Relaxed structures: P4/nmm BaHfN2(001) on P-4m2 InGaAs2(001) [zincblende (100)]

2 cells of BaHfN2(001) on 2 of InGaAs2(001), with [1-10] along [110]; the film is strained by +0.1% and +0.1% in the plane and +0.0% along its normal. The learned potential PET-MAD placed the film on the substrate, for up to three pairs of terminations. DFT then relaxed up to 6 Å on each side of the interface, with the rest of the substrate held and the rest of the film rigid, and the same atoms of each slab alone.

The interface (16 As, 12 Ba, 8 Ga, 12 Hf, 8 In and 24 N atoms), relaxed in r2SCAN+rVV10:
80
Lattice="4.1287 4.1287 0 -4.1287 4.1287 0 0 0 60.48" pbc="T T F"
As -2.066 3.893 7.012
As 2.061 4.356 7.011
Ga -2.064 6.188 6.98
In -0.003 4.122 8.702
In -0.003 8.253 8.699
As -0.003 2.058 10.32
As 0.005 6.189 10.321
Ga -2.064 2.064 11.674
Ga 2.064 2.064 11.674
As -2.064 4.129 13.036
As 2.064 4.129 13.036
In 0 0 14.638
In 0 4.129 14.638
As 0 2.064 16.24
As 0 6.193 16.24
Ga -2.064 2.064 17.603
Ga 2.064 2.064 17.603
As -2.064 4.129 18.965
As 2.064 4.129 18.965
In 0 0 20.567
In 0 4.129 20.567
As 0 2.064 22.169
As 0 6.193 22.169
Ga -2.064 2.064 23.532
Ga 2.064 2.064 23.532
As -2.065 4.133 24.888
As 2.063 4.123 24.884
In 0.001 4.124 26.478
In 4.125 4.124 26.478
As 0.156 2.059 28.137
As -0.162 6.188 28.136
Ga -2.068 2.085 29.055
Ba 0.027 4.115 30.776
Ba 4.095 4.116 30.777
N -2.068 2.107 30.991
N 2.06 2.257 31.243
Hf -2.068 2.125 33.05
Hf 2.06 2.145 33.136
N -0.037 2.136 33.806
N -2.069 4.16 33.766
N 2.06 4.233 33.827
N 0.028 6.264 33.806
Hf -0.001 0.07 34.506
Hf -0.008 4.199 34.506
N -0.004 0.071 36.48
N -0.004 4.199 36.48
Ba -2.069 2.135 36.698
Ba 2.06 2.135 36.698
Ba -0.004 0.071 39.23
Ba -0.004 4.2 39.23
N -2.069 2.135 39.449
N 2.06 2.135 39.449
Hf -2.069 2.135 41.429
Hf 2.06 2.135 41.429
N -0.005 2.135 42.141
N -2.069 4.2 42.144
N 2.06 4.2 42.144
N -0.005 6.263 42.141
Hf -0.004 0.071 42.856
Hf -0.004 4.199 42.856
N -0.004 0.071 44.836
N -0.004 4.199 44.836
Ba -2.069 2.135 45.055
Ba 2.06 2.135 45.055
Ba -0.004 0.071 47.587
Ba -0.004 4.2 47.587
N -2.069 2.135 47.805
N 2.06 2.135 47.805
Hf -2.067 2.135 49.782
Hf 2.062 2.135 49.782
N -0.003 2.134 50.488
N -2.067 4.199 50.489
N 2.061 4.199 50.489
N -0.003 6.263 50.488
Hf -0.004 0.069 51.207
Hf -0.004 4.198 51.207
N -0.006 0.067 53.168
N -0.006 4.196 53.168
Ba -2.064 2.133 53.507
Ba 2.065 2.133 53.507

The strained slab of P4/nmm BaHfN2(001) alone (12 Ba, 12 Hf and 24 N atoms), relaxed in r2SCAN+rVV10:
48
Lattice="4.1287 4.1287 0 -4.1287 4.1287 0 0 0 35.84" pbc="T T F"
Ba 0.006 0.078 6.62
Ba 0.006 4.204 6.621
N -2.073 2.123 6.905
N 2.052 2.123 6.905
Hf -2.069 2.13 8.867
Hf 2.06 2.13 8.867
N -0.004 2.13 9.582
N -2.069 4.195 9.582
N 2.06 4.195 9.582
N -0.004 6.259 9.582
Hf -0.005 0.066 10.292
Hf -0.005 4.194 10.292
N -0.005 0.066 12.265
N -0.005 4.194 12.265
Ba -2.069 2.13 12.484
Ba 2.059 2.13 12.484
Ba -0.005 0.066 15.016
Ba -0.005 4.194 15.016
N -2.069 2.13 15.235
N 2.059 2.13 15.235
Hf -2.069 2.13 17.215
Hf 2.059 2.13 17.215
N -0.005 2.13 17.927
N -2.069 4.195 17.93
N 2.059 4.195 17.93
N -0.005 6.258 17.927
Hf -0.005 0.066 18.642
Hf -0.005 4.194 18.642
N -0.005 0.066 20.622
N -0.005 4.194 20.622
Ba -2.069 2.13 20.84
Ba 2.059 2.13 20.84
Ba -0.005 0.066 23.373
Ba -0.005 4.194 23.373
N -2.069 2.13 23.591
N 2.059 2.13 23.591
Hf -2.068 2.13 25.568
Hf 2.061 2.13 25.568
N -0.004 2.129 26.274
N -2.068 4.194 26.274
N 2.061 4.194 26.274
N -0.004 6.258 26.274
Hf -0.005 0.064 26.992
Hf -0.005 4.193 26.992
N -0.007 0.062 28.954
N -0.007 4.191 28.954
Ba -2.065 2.128 29.292
Ba 2.064 2.128 29.292

The interface (16 As, 12 Ba, 8 Ga, 12 Hf, 8 In and 24 N atoms), relaxed in r2SCAN+rVV10:
80
Lattice="4.1287 4.1287 0 -4.1287 4.1287 0 0 0 60.48" pbc="T T F"
In 0 0.005 6.986
As 0.001 2.473 7.235
As 0.002 5.793 7.237
Ga -2.065 2.064 8.686
Ga 2.063 2.063 8.687
As -2.076 4.127 10.084
As 2.077 4.128 10.083
In 0 0 11.681
In 0 4.129 11.681
As 0 2.064 13.283
As 0 6.193 13.283
Ga -2.064 2.064 14.646
Ga 2.064 2.064 14.646
As -2.064 4.129 16.008
As 2.064 4.129 16.008
In 0 0 17.61
In 0 4.129 17.61
As 0 2.064 19.212
As 0 6.193 19.212
Ga -2.064 2.064 20.575
Ga 2.064 2.064 20.575
As -2.064 4.129 21.937
As 2.064 4.129 21.937
In 0 0 23.539
In 0 4.129 23.539
As 0 2.073 25.128
As 0 6.184 25.134
Ga -2.06 2.064 26.491
Ga 2.06 2.064 26.49
As -2.396 4.126 27.922
As 2.397 4.125 27.921
In 0.001 4.173 28.811
Ba -2.024 2.063 30.76
Ba 2.032 2.067 30.762
N 0.002 4.213 31.018
N 0 0.255 31.221
Hf 0.002 0.123 33.124
Hf 0.002 4.229 33.053
N 0.002 2.203 33.83
N -2.037 4.243 33.802
N 2.04 4.243 33.802
N 0.002 6.274 33.764
Hf -2.067 2.177 34.502
Hf 2.07 2.177 34.502
N -2.063 2.178 36.477
N 2.066 2.178 36.477
Ba 0.002 0.113 36.695
Ba 0.002 4.242 36.695
Ba -2.063 2.178 39.227
Ba 2.066 2.178 39.227
N 0.002 0.113 39.446
N 0.002 4.242 39.446
Hf 0.002 0.113 41.426
Hf 0.002 4.242 41.426
N 0.002 2.178 42.141
N -2.063 4.242 42.138
N 2.066 4.242 42.138
N 0.002 6.307 42.141
Hf -2.063 2.177 42.853
Hf 2.066 2.177 42.853
N -2.063 2.178 44.833
N 2.066 2.178 44.833
Ba 0.002 0.113 45.051
Ba 0.002 4.242 45.051
Ba -2.063 2.178 47.584
Ba 2.066 2.178 47.584
N 0.002 0.113 47.802
N 0.002 4.242 47.802
Hf 0.003 0.113 49.779
Hf 0.003 4.242 49.779
N 0.003 2.177 50.485
N -2.062 4.241 50.485
N 2.067 4.241 50.485
N 0.003 6.305 50.485
Hf -2.063 2.176 51.204
Hf 2.066 2.176 51.204
N -2.064 2.174 53.165
N 2.064 2.174 53.165
Ba 0.006 0.111 53.503
Ba 0.006 4.24 53.503
